Relaxed structures from a DFT study of H on O's site in a stack of monoclinic HfO2(001) between Ti3AlC(001) electrodes

They can include metastable forms and reference structures, such as a clean host or a free molecule. Learned potentials proposed many of the starting structures, and made any amorphous part.

A periodic cell (Al24C16HHf60O119Ti56, net moment 0.6 μB), relaxed in r2SCAN:
276
Lattice="11.465 0 0 0.1213 11.555 0 -0.1703 -0.0264 27.0617" pbc="T T T"
Al 5.29 0.035 0.016
Ti 5.647 3.126 0.003
Ti 2.623 6.081 0.038
Al 8.402 8.842 0.02
Al 11.028 0.039 0.053
Al 8.311 3.092 0.227
Al 5.471 5.798 0.211
Al 2.578 8.817 0.178
Ti 1.1 1.589 1.829
Ti 6.902 10.226 1.844
Ti 3.933 1.584 1.861
Ti 1.139 4.433 1.885
Ti 9.751 7.325 1.935
C 2.489 0.129 1.965
C 8.234 0.114 2.041
Ti 6.779 1.528 2.022
C 11.135 3.004 2.048
Ti 3.954 4.413 2.029
Ti 6.935 7.375 1.986
C 5.46 8.772 1.995
C 11.198 8.781 2.017
Ti 4.068 10.248 2.017
Ti 9.744 10.202 1.974
Ti 9.697 1.548 2.055
C 5.403 3.005 2.094
Ti 9.763 4.489 2.133
C 2.568 5.888 2.105
C 8.309 5.894 2.07
Ti 1.105 7.29 2.057
Ti 4.037 7.311 2.13
Ti 1.158 10.243 2.074
Ti 6.858 4.459 2.226
Ti 8.154 0.029 4.121
Al 5.369 0.112 4.123
Al 11.097 0.135 4.093
Ti 2.557 0.23 4.072
Al 2.538 2.999 4.132
Ti 11.253 3.045 4.144
Ti 11.109 8.713 4.111
Al 2.607 8.775 4.112
Al 8.328 8.78 4.131
Ti 5.566 8.857 4.108
Ti 5.313 2.913 4.18
Al 8.28 2.983 4.165
Ti 2.495 5.781 4.179
Al 5.44 5.897 4.178
Al 11.172 5.89 4.173
Ti 8.366 5.99 4.21
Ti 1.165 10.238 6.046
Ti 9.694 1.54 6.148
C 2.507 0.118 6.168
C 8.243 0.101 6.214
C 11.131 3.002 6.244
Ti 6.875 4.435 6.205
Ti 4.026 7.338 6.159
C 5.473 8.784 6.192
C 11.195 8.778 6.209
Ti 9.74 10.182 6.206
Ti 4.098 10.277 6.206
Ti 6.765 1.479 6.301
Ti 1.127 1.6 6.279
C 5.423 2.989 6.277
Ti 3.958 4.412 6.283
Ti 9.766 4.493 6.267
C 2.573 5.897 6.287
Ti 1.104 7.296 6.272
Ti 6.939 7.38 6.309
Ti 3.951 1.554 6.389
Ti 1.133 4.436 6.443
C 8.3 5.9 6.379
Ti 9.731 7.364 6.415
Ti 6.928 10.206 6.418
Al 2.614 8.881 8.026
Al 11.064 0.051 8.095
Al 8.313 2.946 8.087
Al 5.432 5.868 8.117
Ti 8.291 0.218 8.341
Al 2.615 3.068 8.292
Al 11.125 5.877 8.264
Ti 5.409 8.6 8.278
Ti 11.387 8.965 8.325
Ti 2.406 11.544 8.273
Al 5.316 0.071 8.36
Ti 11.127 2.767 8.379
Ti 5.378 3.202 8.358
Ti 2.685 6.157 8.433
Ti 8.327 5.557 8.546
Al 8.477 8.917 8.516
O 3.576 3.204 9.923
O 10.265 5.875 9.941
O 2.459 0.705 10.025
O 8.008 0.834 10.209
O 5.773 8.262 10.152
O 11.34 8.638 10.239
O 0.243 2.413 10.348
O 5.258 11.484 10.301
O 7.545 4.755 10.518
O 2.581 6.731 10.457
Hf 6.413 6.391 10.887
Hf 1.832 8.532 10.87
Hf 4.033 1.546 11.022
Hf 10.89 4.154 10.953
Hf 7.763 2.746 11.124
Hf 8.88 10.773 11.061
Hf 0.812 0.669 11.216
Hf 3.177 4.932 11.201
Hf 10.076 7.46 11.268
Hf 5.427 9.775 11.373
O 5.803 2.496 11.546
O 10.375 0.112 11.726
O 1.192 4.711 11.691
O 8.093 7.147 11.73
O 3.486 9.413 11.691
O 5.065 5.371 12.103
O 9.599 3.095 12.155
O 7.326 10.05 12.24
O 2.711 0.776 12.44
O 0.515 7.627 12.393
O 1.23 10.176 12.479
O 3.507 3.179 12.552
O 10.36 5.597 12.577
O 8.069 0.969 12.682
O 5.818 7.861 12.661
O 9.677 8.817 12.863
O 0.455 1.673 13.046
O 7.371 3.869 13.104
O 2.838 6.077 13.122
O 5.086 10.858 13.16
Hf 5.4 3.543 13.433
Hf 9.934 1.238 13.504
Hf 0.83 5.843 13.508
Hf 7.695 8.197 13.494
Hf 3.061 10.479 13.515
Hf 9.071 4.578 13.887
Hf 4.503 6.862 13.9
Hf 11.456 9.183 13.867
Hf 6.888 11.524 13.919
Hf 2.203 2.238 13.963
O 5.778 1.737 14.262
O 1.256 4.02 14.323
O 3.566 8.638 14.291
O 10.564 11.005 14.338
O 8.252 6.441 14.382
O 9.97 2.901 14.845
O 5.484 5.187 14.85
O 0.912 7.483 14.936
O 7.777 9.822 14.874
O 3.086 0.532 14.973
O 8.469 0.805 15.209
O 3.884 3.143 15.165
O 10.798 5.451 15.179
O 6.236 7.762 15.202
O 1.645 10.043 15.167
O 10.308 8.786 15.657
O 1.127 1.917 15.78
O 8.106 4.324 15.789
O 3.558 6.573 15.806
O 5.895 11.227 15.81
Hf 4.761 1.435 16.128
Hf 0.203 3.741 16.119
Hf 7.044 6.042 16.089
Hf 2.589 8.361 16.14
Hf 9.475 10.665 16.114
Hf 8.52 2.449 16.529
Hf 10.956 7.063 16.517
Hf 6.317 9.395 16.544
Hf 1.626 0.108 16.582
Hf 3.934 4.727 16.559
O 6.507 2.192 16.878
O 1.934 4.48 16.909
H 8.904 6.729 16.949
O 4.319 9.096 16.913
O 11.207 11.305 16.953
O 10.405 2.709 17.474
O 5.833 5.02 17.508
O 1.308 7.329 17.522
O 8.219 9.625 17.517
O 3.531 0.385 17.555
O 8.809 0.556 17.777
O 4.226 2.848 17.77
O 11.13 5.206 17.783
O 6.715 7.414 17.769
O 2.05 9.778 17.826
O 10.483 8.075 18.319
O 1.252 1.099 18.41
O 8.146 3.464 18.371
O 3.597 5.692 18.45
O 5.954 10.317 18.427
Hf 10.7 0.825 18.745
Hf 6.137 3.151 18.731
Hf 1.582 5.44 18.774
Hf 8.497 7.833 18.823
Hf 3.941 10.072 18.79
Hf 2.996 1.806 19.191
Hf 9.87 4.169 19.154
Hf 5.344 6.459 19.195
Hf 0.756 8.755 19.198
Hf 7.678 11.097 19.182
O 6.607 1.333 19.517
O 1.988 3.578 19.5
O 4.361 8.23 19.535
O 9 6.021 19.586
O 11.34 10.577 19.605
O 10.757 2.492 20.039
O 1.657 7.082 20.123
O 3.894 0.126 20.156
O 6.265 4.774 20.151
O 8.573 9.406 20.158
O 4.679 2.735 20.347
O 9.248 0.402 20.371
O 0.124 5.027 20.435
O 7.01 7.368 20.414
O 2.453 9.635 20.526
O 8.802 3.868 20.952
O 4.364 6.177 21.05
O 11.123 8.409 20.985
O 6.649 10.811 21.014
O 1.964 1.484 21.076
Hf 5.527 1.013 21.349
Hf 0.995 3.306 21.345
Hf 7.915 5.666 21.434
Hf 3.4 7.946 21.438
Hf 10.295 10.297 21.417
Hf 9.238 2.055 21.728
Hf 4.848 4.325 21.8
Hf 0.23 6.645 21.822
Hf 7.09 9.004 21.856
Hf 2.47 11.225 21.931
O 2.79 3.962 22.107
O 7.277 1.651 22.215
O 5.083 8.735 22.213
O 0.513 10.895 22.375
O 11.139 2.27 22.504
O 9.724 6.001 22.456
O 2.106 6.861 22.661
O 4.243 0.038 22.788
O 6.682 4.652 22.809
O 9.063 9.237 22.759
O 9.561 0.239 22.944
O 5.027 2.463 22.894
O 7.426 7.201 22.974
O 0.52 4.738 23.132
O 2.84 9.346 23.288
O 8.858 3.149 23.567
O 11.328 7.78 23.591
O 4.433 5.309 23.664
O 6.771 10.083 23.678
O 1.937 0.719 23.855
Hf 2.473 4.885 23.927
Hf -0.068 0.863 23.987
Hf 6.976 2.54 24.098
Hf 9.324 7.385 24.053
Hf 4.79 9.783 24.136
Hf 3.771 1.591 24.332
Hf 10.279 4.327 24.307
Hf 6.146 6.163 24.433
Hf 8.643 10.678 24.381
Hf 1.612 8.153 24.51
O 5.345 7.971 24.868
O 7.618 0.82 24.96
O 11.123 2.62 25.049
O 2.65 3.211 25.014
O 8.219 5.921 24.98
O 2.262 6.407 25.17
O 5.353 2.376 25.31
O 10.553 11.249 25.316
O 9.023 8.859 25.403
O 4.291 11.459 25.421
Ti 5.196 8.496 26.907
Ti 2.548 11.437 26.931
Ti 7.935 0.372 26.997
Al 2.43 3.04 26.952
Ti 10.891 3.035 26.964
Ti 8.027 5.676 26.968
Al 10.92 5.828 26.965
Ti 11.072 8.726 26.983

A periodic cell (Al24C16HHf60O119Ti56), relaxed in HSE06:
276
Lattice="11.465 0 0 0.1213 11.555 0 -0.1703 -0.0264 27.0617" pbc="T T T"
Al 5.256 0.021 0.038
Ti 5.621 3.117 0.02
Ti 11.271 8.724 -0.002
Al 8.397 8.851 0.041
Al 10.994 0.012 0.053
Ti 2.594 6.069 0.063
Al 8.286 3.099 0.246
Al 5.46 5.789 0.224
Al 2.548 8.805 0.205
Ti 1.07 1.585 1.825
Ti 3.914 1.578 1.863
Ti 1.117 4.426 1.894
Ti 6.876 10.227 1.858
C 2.462 0.135 1.985
C 8.207 0.102 2.045
Ti 6.774 1.541 2.023
Ti 3.925 4.407 2.022
Ti 9.728 7.321 1.959
Ti 6.901 7.374 1.974
C 5.43 8.782 2.014
Ti 4.037 10.246 2.03
Ti 9.724 10.206 1.993
Ti 9.678 1.534 2.063
C 5.379 3.005 2.1
C 11.108 3.001 2.062
Ti 9.734 4.483 2.131
C 2.546 5.884 2.113
C 8.285 5.896 2.071
Ti 1.094 7.293 2.08
Ti 4.022 7.295 2.125
C 11.172 8.777 2.054
Ti 1.14 10.24 2.087
Ti 6.827 4.467 2.224
Ti 8.13 0.034 4.11
Al 5.346 0.116 4.119
Al 11.077 0.133 4.094
Ti 2.536 0.234 4.075
Al 2.517 2.996 4.129
Ti 11.241 3.038 4.146
Ti 11.076 8.715 4.125
Al 2.581 8.768 4.114
Al 8.299 8.778 4.125
Ti 5.544 8.862 4.104
Ti 5.286 2.913 4.175
Al 8.257 2.982 4.157
Ti 2.467 5.766 4.168
Al 5.406 5.899 4.17
Al 11.146 5.888 4.169
Ti 8.345 5.989 4.199
Ti 1.135 10.237 6.045
Ti 9.683 1.527 6.135
Ti 3.994 7.345 6.146
C 2.476 0.125 6.159
C 8.219 0.101 6.181
C 11.1 3.011 6.23
Ti 6.839 4.442 6.184
C 5.439 8.789 6.171
C 11.17 8.77 6.209
Ti 9.709 10.177 6.192
Ti 4.067 10.278 6.186
Ti 6.752 1.486 6.285
Ti 1.097 1.607 6.28
C 5.401 2.985 6.268
Ti 3.93 4.408 6.275
Ti 9.733 4.497 6.254
C 2.551 5.885 6.254
Ti 1.091 7.295 6.27
Ti 6.909 7.391 6.275
Ti 3.934 1.549 6.382
Ti 1.103 4.439 6.443
C 8.264 5.905 6.35
Ti 9.707 7.355 6.403
Ti 6.89 10.217 6.381
Al 8.284 2.946 8.033
Al 2.578 8.888 8
Al 11.044 0.032 8.082
Al 5.412 5.885 8.076
Al 11.095 5.876 8.243
Ti 5.383 8.613 8.239
Ti 2.268 -0.005 8.255
Al 5.298 0.063 8.329
Ti 8.275 0.215 8.282
Ti 11.11 2.74 8.347
Al 2.592 3.058 8.265
Ti 5.311 3.247 8.342
Ti 11.349 8.953 8.316
Ti 2.651 6.186 8.378
Ti 8.3 5.551 8.504
Al 8.433 8.922 8.464
O 3.635 3.21 9.885
O 10.287 5.859 9.941
O 2.466 0.748 9.987
O 5.71 8.241 10.117
O 8.029 0.908 10.162
O 11.311 8.591 10.231
O 0.236 2.384 10.326
O 5.262 11.476 10.294
O 2.55 6.709 10.419
O 7.536 4.755 10.485
Hf 6.429 6.411 10.848
Hf 1.822 8.526 10.839
Hf 10.921 4.125 10.928
Hf 4.049 1.542 10.997
Hf 7.766 2.806 11.1
Hf 8.842 10.887 11.061
Hf 0.827 0.643 11.182
Hf 3.202 4.94 11.166
Hf 10.107 7.393 11.3
Hf 5.432 9.758 11.354
O 5.822 2.483 11.547
O 10.389 0.09 11.726
O 1.219 4.689 11.679
O 8.11 7.138 11.719
O 3.492 9.388 11.681
O 9.606 3.091 12.14
O 5.084 5.369 12.075
O 7.34 10.034 12.231
O 2.723 0.759 12.411
O 0.53 7.608 12.388
O 3.528 3.164 12.53
O 1.243 10.153 12.479
O 10.389 5.579 12.569
O 5.84 7.854 12.641
O 8.105 0.898 12.657
O 9.693 8.768 12.873
O 0.47 1.654 13.025
O 7.389 3.861 13.079
O 2.863 6.071 13.093
O 5.097 10.843 13.14
Hf 5.413 3.532 13.414
Hf 9.961 1.226 13.499
Hf 0.868 5.825 13.494
Hf 7.713 8.189 13.486
Hf 3.073 10.463 13.498
Hf 2.215 2.224 13.944
Hf 9.087 4.568 13.886
Hf 4.522 6.857 13.887
Hf 11.467 9.17 13.866
Hf 6.889 11.506 13.919
O 5.804 1.73 14.26
O 1.278 4.008 14.321
O 3.589 8.631 14.293
O 10.575 10.992 14.338
O 8.262 6.425 14.375
O 9.979 2.891 14.835
O 5.492 5.179 14.833
O 0.921 7.47 14.93
O 7.784 9.811 14.873
O 3.092 0.526 14.957
O 8.485 0.795 15.202
O 3.903 3.128 15.155
O 10.818 5.433 15.174
O 6.253 7.747 15.196
O 1.666 10.027 15.163
O 10.326 8.779 15.657
O 1.134 1.902 15.758
O 8.108 4.305 15.769
O 3.563 6.555 15.783
O 5.896 11.209 15.794
Hf 4.773 1.425 16.122
Hf 0.218 3.724 16.114
Hf 7.053 6.026 16.081
Hf 2.605 8.347 16.135
Hf 9.487 10.654 16.113
Hf 8.526 2.436 16.532
Hf 10.969 7.05 16.515
Hf 6.325 9.382 16.549
Hf 1.634 0.1 16.578
Hf 3.941 4.717 16.555
O 6.516 2.171 16.889
O 1.944 4.464 16.914
H 8.916 6.708 16.947
O 4.332 9.071 16.926
O 11.217 11.299 16.955
O 3.535 0.383 17.547
O 10.409 2.706 17.468
O 5.837 5.016 17.5
O 1.315 7.326 17.517
O 8.223 9.621 17.519
O 8.824 0.547 17.779
O 4.243 2.841 17.769
O 11.147 5.196 17.784
O 6.737 7.402 17.767
O 2.067 9.77 17.827
O 10.491 8.066 18.311
O 1.261 1.101 18.396
O 8.154 3.466 18.362
O 3.606 5.699 18.433
O 5.962 10.323 18.416
Hf 10.712 0.822 18.747
Hf 6.148 3.146 18.735
Hf 1.597 5.434 18.773
Hf 8.509 7.832 18.832
Hf 3.953 10.068 18.793
Hf 3.002 1.805 19.194
Hf 9.876 4.168 19.159
Hf 5.351 6.459 19.202
Hf 0.759 8.754 19.201
Hf 7.682 11.099 19.193
O 6.625 1.338 19.539
O 2.004 3.58 19.513
O 9.014 6.021 19.597
O 4.379 8.234 19.555
O 11.344 10.574 19.611
O 10.759 2.49 20.038
O 1.654 7.079 20.122
O 3.897 0.127 20.155
O 6.264 4.774 20.15
O 8.572 9.408 20.166
O 9.257 0.397 20.381
O 4.691 2.728 20.357
O 0.135 5.016 20.439
O 7.023 7.362 20.422
O 2.465 9.626 20.535
O 8.808 3.866 20.953
O 4.359 6.169 21.041
O 11.121 8.404 20.975
O 6.643 10.806 21.011
O 1.964 1.48 21.062
Hf 5.535 1.013 21.367
Hf 1 3.298 21.353
Hf 7.926 5.664 21.441
Hf 3.405 7.939 21.447
Hf 10.297 10.292 21.425
Hf 9.23 2.049 21.744
Hf 4.849 4.325 21.815
Hf 0.231 6.634 21.821
Hf 7.081 9.013 21.884
Hf 2.474 11.229 21.936
O 2.791 3.955 22.132
O 7.276 1.648 22.247
O 5.081 8.722 22.244
O 0.514 10.899 22.372
O 11.133 2.274 22.508
O 9.732 6.008 22.48
O 2.103 6.847 22.663
O 4.24 0.041 22.797
O 6.682 4.673 22.803
O 9.062 9.247 22.776
O 5.035 2.467 22.917
O 9.563 0.241 22.965
O 7.442 7.204 22.983
O 0.516 4.742 23.159
O 2.838 9.334 23.312
O 8.855 3.15 23.578
O 11.332 7.799 23.562
O 4.441 5.325 23.669
O 6.767 10.093 23.687
O 1.936 0.74 23.82
Hf 2.477 4.895 23.94
Hf -0.066 0.852 23.986
Hf 9.335 7.424 24.048
Hf 6.977 2.539 24.145
Hf 4.783 9.77 24.168
Hf 3.763 1.594 24.346
Hf 10.269 4.301 24.351
Hf 6.171 6.164 24.442
Hf 8.644 10.687 24.434
Hf 1.587 8.139 24.521
O 5.383 7.979 24.903
O 7.623 0.818 24.994
O 2.648 3.216 25.021
O 8.27 5.926 24.985
O 11.101 2.604 25.064
O 2.297 6.423 25.193
O 5.345 2.35 25.338
O 10.623 11.18 25.298
O 8.942 8.838 25.401
O 4.244 11.457 25.434
Ti 5.197 8.468 26.946
Ti 7.889 0.401 27.042
Al 2.408 3.038 26.969
Ti 10.866 3.036 26.98
Ti 8.01 5.673 26.978
Al 10.915 5.843 26.986
Ti 2.542 11.418 26.965
